Relaxed structures: amorphous Sn65Ga16In13Zn6 oxide

A learned potential made each cell by melting and quenching, and DFT then relaxed it at 0 K.

A cell of the glass, with its volume free (Ga6In4O63Sn23Zn2), relaxed in r2SCAN+rVV10:
98
Lattice="10.8382 0 0 0 10.8382 0 0 0 10.8382" pbc="T T T"
O 4.573 10.637 -0.001
Ga 10.341 2.055 0.091
O 3.365 2.629 0.157
O 0.717 0.547 0.416
O 0.691 4.044 0.614
O 6.938 8.216 0.687
O 0.468 6.532 1.098
Sn 5.176 9.108 1.166
O 5.591 2.163 1.294
O 5.669 5.775 1.251
O 8.548 4.723 1.571
O 9.568 2.038 1.736
Sn 7.45 6.495 1.738
In 10.162 8.307 1.841
Ga 1.252 0.034 2.057
Ga 3.762 2.572 2.188
O 2.971 0.668 2.252
O 9.391 10.129 2.343
Sn 1.338 5.085 2.392
O 1.202 9.01 2.351
O 2.983 6.355 2.501
O 6.272 10.184 2.544
Ga 6.257 1.159 2.676
O 3.921 8.934 2.804
O 2.149 3.312 2.879
O 9.001 6.984 2.875
Sn 8.844 3.316 2.994
O 4.599 4.125 3.107
O 6.184 7.398 3.255
O 10.663 4.208 3.544
O 7.144 2.415 3.647
Sn 4.738 6.006 3.618
O 0.688 0.652 3.721
O 4.704 1.641 3.67
Sn 2.248 7.917 3.672
O 0.763 6.523 3.858
Sn 3.762 10.712 3.941
Sn 9.619 10.766 4.138
Zn 0.905 2.551 4.201
Ga 6.531 8.865 4.459
O 9.286 1.78 4.744
Zn 5.188 3.327 4.729
O 8.426 4.286 4.768
Sn 9.985 5.749 4.905
O 3.484 6.963 5.044
O 8.233 9.424 4.972
O 2.392 9.478 4.954
O 5.379 10.223 5.02
O 5.661 5.242 5.292
O 8.415 6.844 5.49
O 10.571 9.957 5.73
O 3.328 0.845 5.794
Sn 7.799 2.603 5.865
O 0.892 1.948 6.043
O 5.928 7.884 6.031
Sn 1.473 0.056 6.16
O 5.822 2.449 6.284
O 0.048 7.26 6.367
O 10.733 4.758 6.483
Sn 9.299 8.466 6.516
Sn 6.858 6.208 6.659
O 7.159 0.374 6.778
Sn 5.124 0.501 6.754
Sn 4.095 7.619 6.915
O 7.569 4.462 7.299
Ga 0.94 5.998 7.541
O 4.221 9.519 7.52
O 8.843 2.273 7.615
In 0.085 3.004 7.569
O 8.081 7.44 7.91
O 2.449 7.148 7.965
O 1.864 4.305 8.05
O 5.31 6.462 8.201
O 9.486 9.666 8.171
O 1.442 10.631 8.15
Sn 8.088 0.393 8.508
O 4.271 1.165 8.532
Sn 7.539 3.633 9.066
In 3.29 10.135 9.247
O 0.245 6.17 9.313
O 0.706 2.328 9.435
O 6.955 9.848 9.379
O 6.923 1.792 9.479
Sn 8.063 8.278 9.75
Sn 0.103 10.18 9.681
O 5.724 4.086 9.771
O 9.47 0.729 9.88
Sn 2.085 3.698 9.921
O 9.306 3.689 9.919
Sn 4.98 5.942 10.213
In 1.952 7.143 10.234
Sn 5.072 1.759 10.284
O 1.754 9.144 10.264
O 3.065 5.388 10.49
O 8.259 6.361 10.51
O 4.226 7.84 10.627
O 9.841 8.704 10.615
Sn 9.983 5.35 10.831

A cell of the glass, with its volume free (Ga5In5O63Sn23Zn2), relaxed in r2SCAN+rVV10:
98
Lattice="10.7267 0 0 0 10.7267 0 0 0 10.7267" pbc="T T T"
O 7.519 7.332 0.23
O 9.369 9.533 0.205
Sn 0.653 10.048 0.27
O 7.578 4.328 0.431
Sn 3.229 5.177 0.525
O 10.543 1.11 0.74
Sn 5.59 7.726 0.758
O 7.659 1.342 0.878
O 3.671 8.348 0.916
O 9.937 6.816 1.11
O 1.705 6.221 1.325
O 2.445 2.305 1.556
O 10.423 4.184 1.61
Sn 8.617 8.334 1.648
Sn 5.91 0.521 1.657
O 6.64 9.305 1.774
O 5.622 2.512 1.961
Sn 7.605 3.077 2.074
O 1.265 9.567 2.101
In 0.385 2.377 2.268
O 3.821 4.606 2.321
O 4.21 0.199 2.644
Sn 0.245 5.762 2.678
O 5.378 7.135 2.654
In 3.23 9.111 2.907
O 9.221 9.684 2.99
O 9.087 2.16 3.168
In 3.816 2.515 3.16
O 6.969 4.479 3.268
O 8.169 7.123 3.262
O 6.707 0.918 3.668
Ga 0.266 9.395 3.668
Sn 4.436 5.712 3.823
O 0.24 7.502 3.852
O 3.161 7.288 3.991
In 6.557 8.19 4.092
O 1.437 2.41 4.217
O 9.914 4.789 4.238
O 1.692 5.255 4.184
Sn 8.653 0.485 4.317
Sn 8.073 5.461 4.529
O 10.623 0.225 4.638
O 2.024 9.595 4.672
O 4.321 3.916 4.8
O 5.991 6.293 5.015
O 4.759 9.236 4.956
Ga 1.73 0.707 5.151
O 3.757 1.296 5.187
O 7.381 9.701 5.189
Sn 1.583 7.103 5.323
Sn 5.747 0.301 5.361
Sn 0.727 3.989 5.433
O 7.548 4.141 6.112
O 8.299 1.056 6.208
O 8.337 6.639 6.161
O 5.888 1.903 6.615
Sn 4.082 2.905 6.578
O 0.542 5.738 6.584
O 3.163 6.8 6.581
O 10.263 3.024 6.728
O 0.442 8.276 6.66
O 2.224 3.653 6.832
Sn 4.196 8.518 6.751
O 1.474 0.753 6.966
In 6.396 5.667 7.001
Sn 8.207 2.686 7.238
Sn 9.829 6.962 7.423
O 5.801 7.58 7.439
O 5.553 10.137 7.355
O 4.781 4.53 7.808
Zn 1.055 9.7 7.778
Zn 2.744 5.3 7.852
O 2.993 9.216 8.116
Sn 0.519 1.982 8.207
O 3.845 1.769 8.342
O 8.771 8.375 8.331
Sn 6.928 8.867 8.477
Sn 5.67 1.033 8.643
O 9.311 2.301 8.939
O 6.77 2.721 8.853
O 7.343 5.499 8.879
O 7.406 0.024 9.082
O 10.711 0.094 9.057
O 10.064 6.076 9.297
O 1.541 2.802 9.625
O 2.243 5.776 9.604
Sn 5.958 4.332 9.781
O 5.365 8.832 9.784
Ga 3.294 9.052 9.95
O 1.3 8.406 9.993
Sn 8.959 0.726 10.201
Sn 3.118 1.854 10.392
O 4.19 3.585 10.433
Ga 8.533 5.819 10.397
Ga 0.757 6.688 10.433
O 2.478 10.685 10.413
O 4.976 0.822 10.546
O 5 5.978 10.634

A cell of the glass, with its volume free (Ga6In4O63Sn23Zn2), relaxed in r2SCAN+rVV10:
98
Lattice="10.7114 0 0 0 10.7114 0 0 0 10.7114" pbc="T T T"
O 2.502 0.306 0.07
O 2.239 3.188 0.079
O 4.206 4.842 0.295
Ga 3.432 1.84 0.486
Ga 6.737 1.474 0.57
O 7.675 8.606 0.636
O 10.389 10.283 0.674
O 3.982 7.767 0.777
O 6.633 3.305 0.977
O 0.128 2.167 1.127
O 5.579 0.158 1.201
Sn 0.827 4.089 1.319
Sn 5.757 8.751 1.254
O 8.449 1.355 1.398
Sn 9.57 8.515 1.406
In 1.958 9.533 1.505
Sn 7.876 5.537 1.962
Sn 4.089 5.955 1.985
O 6.029 6.555 1.995
O 9.764 4.693 2.076
O 2.074 5.519 2.21
O 0.668 7.926 2.165
O 3.839 1.979 2.265
Sn 10.075 0.775 2.51
O 8.618 7.23 2.759
O 3.526 9.734 2.836
O 9.089 9.772 3.007
O 1.15 0.112 3.073
Sn 4.962 0.433 3.142
O 6.174 9.37 3.125
O 1.167 3.259 3.206
O 4.418 4.399 3.331
O 3.55 7.159 3.511
O 7.675 4.553 3.675
Sn 1.449 6.801 3.723
O 6.339 1.813 3.853
Sn 3.017 2.896 3.945
In 9.824 3.892 4.068
Sn 7.821 8.62 4.138
O 9.447 1.822 4.156
O 3.566 0.988 4.604
Sn 5.996 3.92 4.57
Sn 2.376 10.106 4.634
O 0.072 5.633 4.71
O 1.337 8.424 4.863
Sn 7.805 1.371 5.205
O 6.394 7.7 5.233
Sn 4.3 7.096 5.38
O 9.295 8.217 5.438
O 7.333 10.218 5.391
O 4.526 2.998 5.519
O 2.522 6.046 5.589
O 3.967 9.122 5.572
O 1.994 3.252 5.711
O 5.456 5.428 5.814
O 7.457 3.243 5.888
O 1.048 0.136 6.045
Zn 0.057 9.152 6.21
O 10.13 3.564 6.437
Sn 0.986 5.063 6.464
In 5.836 9.217 6.613
Zn 8.891 7.088 6.803
Ga 3.516 3.224 7.021
O 8.613 1.277 7.133
In 0.874 1.924 7.078
O 4.862 7.432 7.401
O 5.89 0.339 7.596
Ga 5.849 5.656 7.619
O 10.57 6.248 7.62
Sn 8.489 3.325 7.697
O 3.033 1.61 7.823
O 7.689 6.237 7.905
O 1.668 3.93 8.006
O 7.797 8.924 8.047
O 0.531 8.83 8.067
Ga 7.651 0.037 8.192
O 4.257 4.424 8.24
O 6.688 3.882 8.38
Ga 4.423 0.699 8.641
O 3.489 9.732 8.587
O 2.6 6.62 8.8
O 0.259 0.926 8.863
Sn 1.575 10.16 9.158
Sn 0.603 7.134 9.297
Sn 4.091 7.864 9.339
O 9.464 3.209 9.386
O 5.649 6.326 9.458
Sn 2.7 4.71 9.557
Sn 7.548 7.501 9.583
O 7.779 0.922 9.756
O 5.761 8.855 9.858
O 4.914 1.857 10.032
Sn 6.067 4.439 10.212
O 9.603 7.559 10.241
Sn 9.662 1.476 10.375
O 0.949 5.408 10.418
O 1.686 8.534 10.358
O 7.728 5.637 10.699

A cell of the glass, with its volume free (Ga5In5O64Sn23Zn3), relaxed in r2SCAN+rVV10:
100
Lattice="10.971 0 0 0 10.971 0 0 0 10.971" pbc="T T T"
Sn 2.141 9.698 0.094
O 9.828 1.679 0.182
O 1.492 0.934 0.304
O 3.912 10.811 0.317
Sn 10.439 3.57 0.46
Ga 6.283 7.674 0.712
O 1.286 3.954 1.042
O 4.781 6.564 0.95
In 3.02 2.248 1.102
Ga 9.501 8.596 1.31
O 0.343 9.479 1.325
O 5.262 1.663 1.404
O 6.703 4.028 1.37
Zn 10.55 0.423 1.601
Sn 8.123 5.405 1.633
O 7.919 7.464 1.689
O 8.884 10.225 1.947
O 2.804 8.968 1.953
O 9.564 4.036 2.225
O 5.486 8.848 2.15
Sn 4.751 10.746 2.182
O 3.452 3.925 2.528
O 2.135 6.588 2.538
Sn 6.667 2.378 2.568
Ga 1.767 4.777 2.605
Sn 4.037 7.411 2.601
O 3.141 0.774 2.742
O 10.258 7.498 2.711
O 0.304 1.595 2.891
O 8.498 1.763 2.997
Sn 1.103 8.303 2.998
O 6.271 0.353 3.459
O 8.01 5.724 3.651
Sn 8.188 10.786 3.718
O 4.999 6.032 3.766
Sn 10.139 2.857 3.97
O 0.742 4.314 4.035
Ga 8.928 7.261 3.983
O 6.23 3.396 4.191
In 1.782 0.864 4.313
Sn 4.393 4.063 4.303
O 1.141 9.787 4.295
O 3.806 8.296 4.481
O 8.258 8.93 4.533
O 3.237 2.525 5.026
O 1.193 7.364 5.121
O 9.274 0.55 5.178
O 0.526 2.16 5.445
O 8.958 3.498 5.447
O 3.106 5.218 5.433
In 7.564 5.013 5.649
Sn 4.736 6.825 5.644
Sn 1.758 3.712 5.846
O 9.382 6.814 5.793
O 6.707 7.151 5.839
Sn 2.335 8.958 5.848
O 2.745 10.883 6.024
O 5.484 4.971 6.255
Sn 8.135 8.359 6.542
O 0.191 4.604 6.705
Zn 3.789 1.25 6.849
Sn 0.321 6.575 6.774
O 5.381 2.411 6.916
O 3.803 7.891 7.035
Sn 9.332 0.227 7.118
O 9.962 9.231 7.084
O 7.502 10.168 7.386
In 9.717 3.324 7.485
O 2.795 3.215 7.637
O 1.362 8.286 7.565
O 10.834 1.435 7.733
O 8.24 1.822 7.825
O 8.28 4.856 7.827
Sn 4.642 4.081 7.87
O 1.811 5.785 8.225
O 4.711 0.41 8.423
O 7.678 7.81 8.429
Sn 6.374 1.624 8.493
O 10.241 6.862 8.496
Sn 2.933 7.279 8.837
O 4.418 5.77 9.007
Sn 10.882 8.753 9.021
O 9.598 10.596 9.241
O 5.981 3.458 9.283
Zn 1.981 4.138 9.32
Sn 8.49 6.179 9.303
O 1.166 10.346 9.334
O 0.187 3.299 9.51
Sn 7.83 9.646 9.464
Sn 0.188 1.132 9.685
O 3.645 8.862 9.771
Ga 4.936 10.248 9.839
O 6.794 0.345 9.982
O 1.35 7.892 10.267
O 9.263 8.36 10.444
O 6.23 8.95 10.403
O 3.477 3.552 10.487
O 6.985 6.093 10.675
In 5.193 4.729 10.869
O 9.391 5.234 10.915

A cell of the glass, with its volume free (Ga6In4O63Sn23Zn2), relaxed in r2SCAN+rVV10:
98
Lattice="10.7186 0 0 0 10.7186 0 0 0 10.7186" pbc="T T T"
O 0.555 0.312 0.116
O 2.088 2.882 0.178
Sn 4.098 1.021 0.288
O 10.647 5.61 0.355
Sn 9.15 4.171 0.481
O 3.308 9.664 0.465
O 4.65 2.862 0.866
O 7.289 3.851 0.939
Sn 3.224 4.409 1.026
O 9.796 8.041 1.207
Sn 0.694 1.936 1.373
O 7.081 6.758 1.392
O 7.556 9.837 1.416
Sn 0.777 7.133 1.615
O 2.563 1.071 1.848
O 2.614 6.251 1.842
O 4.914 0.203 1.942
O 10.068 3.377 2.139
O 4.776 4.96 2.315
Sn 8.198 8.068 2.325
Sn 6.046 3.282 2.352
Sn 3.297 9.751 2.435
O 2.089 3.515 2.62
O 1.507 8.786 2.647
O 7.234 1.582 2.661
Ga 6.476 10.623 2.821
O 4.601 8.318 2.929
O 10.582 0.907 2.982
O 0.405 6.157 3.365
Sn 3.964 6.452 3.416
Ga 3.002 1.89 3.556
O 8.525 6.348 3.584
In 8.95 2.267 3.668
O 4.718 2.531 3.779
O 7.075 9.014 3.798
O 9.633 8.974 3.929
O 7.209 3.805 3.964
Sn 0.664 10.057 4.043
O 2.619 0 4.087
Sn 1.102 4.351 4.179
O 5.462 10.688 4.533
O 2.804 5.401 4.711
O 5.604 6.636 4.695
O 10.168 3.426 4.855
Sn 7.214 5.534 4.94
Sn 9.966 7.042 4.858
O 1.992 2.562 4.989
Sn 5.28 8.736 4.993
Zn 8.294 10.018 5.026
O 3.399 7.96 5.111
O 8.017 1.252 5.399
In 5.904 1.915 5.392
O 0.721 8.228 5.618
O 0.355 0.209 5.81
O 8.142 7.424 5.801
O 0.441 5.585 5.867
Sn 2.186 6.767 6.175
O 5.782 3.923 6.322
O 8.283 4.981 6.52
O 3.486 0.334 6.574
Sn 1.844 1.381 6.634
In 9.937 3.742 6.866
O 5.789 8.965 6.961
O 8.503 9.884 6.957
Zn 10.507 9.311 7.064
O 6.038 1.082 7.345
O 3.743 5.977 7.331
Ga 7.89 0.949 7.469
O 2.799 3.131 7.499
Ga 4.3 4.182 7.469
Sn 7.629 8.1 7.62
O 0.365 2.115 7.86
O 8.335 2.74 7.889
Sn 7.092 4.346 8.062
O 6.571 6.425 8.146
O 1.58 7.103 8.064
Sn 4.655 10.474 8.069
O 9.596 7.78 8.179
O 0.63 10.319 8.415
O 10.698 4.782 8.489
O 3.421 8.89 8.622
O 5.373 4.082 8.993
In 1.514 3.558 9.088
Sn 3.379 6.905 9.123
O 8.494 0.434 9.275
O 3.127 0.769 9.266
Ga 10.278 0.976 9.349
Sn 10.711 6.609 9.263
O 7.228 8.5 9.579
O 8.225 5.259 9.676
Sn 1.89 9.77 9.825
O 5.646 0.161 9.881
O 2.666 5.184 9.939
Sn 6.657 6.601 10.23
O 10.176 2.609 10.392
O 1.338 7.817 10.413
Ga 7.321 10.184 10.359
O 4.737 6.82 10.515

A cell of the glass, with its volume free (Ga6In6O66Sn23Zn2), relaxed in r2SCAN+rVV10:
103
Lattice="10.8943 0 0 0 10.8943 0 0 0 10.8943" pbc="T T T"
Sn 10.106 7.019 0.042
O 5.087 1.137 0.126
O 10.409 2.745 0.197
O 0.936 5.875 0.209
O 8.253 7.682 0.463
Sn 8.525 3.725 0.569
Sn 3.192 1.468 0.653
O 5.772 6.436 0.735
O 3.013 7.784 0.671
O 5.465 9.313 0.701
Sn 1.547 9.192 1.121
O 9.384 5.467 1.194
O 7.81 10.396 1.281
O 10.73 8.272 1.55
O 10.527 0.182 1.64
O 6.986 4.205 1.834
Sn 5.858 10.864 1.923
O 3.076 5.029 1.982
Ga 1.282 5.303 2.045
Sn 4.238 6.599 1.972
O 1.937 1.875 2.123
In 7.578 6.345 2.175
O 3.954 0.457 2.282
O 8.935 2.472 2.309
Sn 10.871 2.031 2.52
In 9.412 9.498 2.665
O 0.285 3.971 2.931
O 1.7 9.801 2.987
O 6.406 1.385 3.194
O 5.806 6.702 3.321
O 0.637 6.435 3.394
O 8.721 7.648 3.361
O 3.419 7.807 3.399
Sn 7.405 3.161 3.502
O 5.975 9.739 3.66
Sn 2.607 0.561 3.768
O 8.365 4.969 4.136
Zn 1.475 8.084 4.117
O 0.661 1.2 4.311
O 8.565 10.101 4.473
Ga 7.102 0.257 4.605
Sn 10.498 5.148 4.571
Sn 4.984 8.22 4.566
O 5.837 3.875 4.657
O 10.691 9.018 4.843
O 7.948 1.962 5.034
O 3.169 2.124 5.011
Ga 8.873 8.221 5.149
O 3.601 10.286 5.064
O 1.599 4.62 5.399
O 10.407 3.284 5.544
O 7.044 7.446 5.462
Sn 6.619 5.456 5.554
O 4.678 6.429 5.662
Sn 1.423 2.593 5.932
Zn 4.701 2.984 5.92
O 1.843 7.485 5.936
Ga 0.051 10.473 5.952
O 9.891 6.537 6.073
O 6.497 10.795 6.322
Sn 2.851 5.855 6.396
O 4.866 8.826 6.632
O 1.383 0.638 6.73
Sn 8.923 2.545 6.676
O 7.913 4.272 6.663
O 9.576 0.58 6.762
Sn 4.453 10.875 6.76
O 3.986 4.372 7.094
Ga 0.337 7.352 7.192
O 8.293 8.768 7.162
Sn 6.465 7.954 7.388
O 4.934 1.802 7.476
O 0.259 9.204 7.468
O 6.59 6.018 7.719
Sn 8.032 10.656 7.754
O 1.854 3.115 7.882
O 7.732 1.73 8.1
O 1.506 6.098 8.058
In 8.831 5.313 8.182
O 9.964 3.418 8.296
O 3.387 10.855 8.473
Sn 1.506 10.081 8.734
Ga 3.495 3.755 8.81
O 2.971 8.392 8.778
O 9.944 6.844 8.919
O 6.257 10.592 9.089
Sn 6.147 1.802 9.348
O 6.042 8.028 9.346
Sn 0.593 2.64 9.357
O 0.287 0.666 9.485
O 5.218 3.513 9.546
O 3.689 5.515 9.592
O 8.781 10.042 9.576
In 5.832 5.563 9.778
Sn 2.237 6.841 9.826
O 7.799 4.785 9.907
In 4.336 9.492 9.865
O 0.807 8.562 10.139
O 2.473 2.82 10.27
Sn 7.247 9.154 10.587
O 7.709 1.995 10.72
In 9.368 0.693 10.871
O 2.514 10.555 10.859
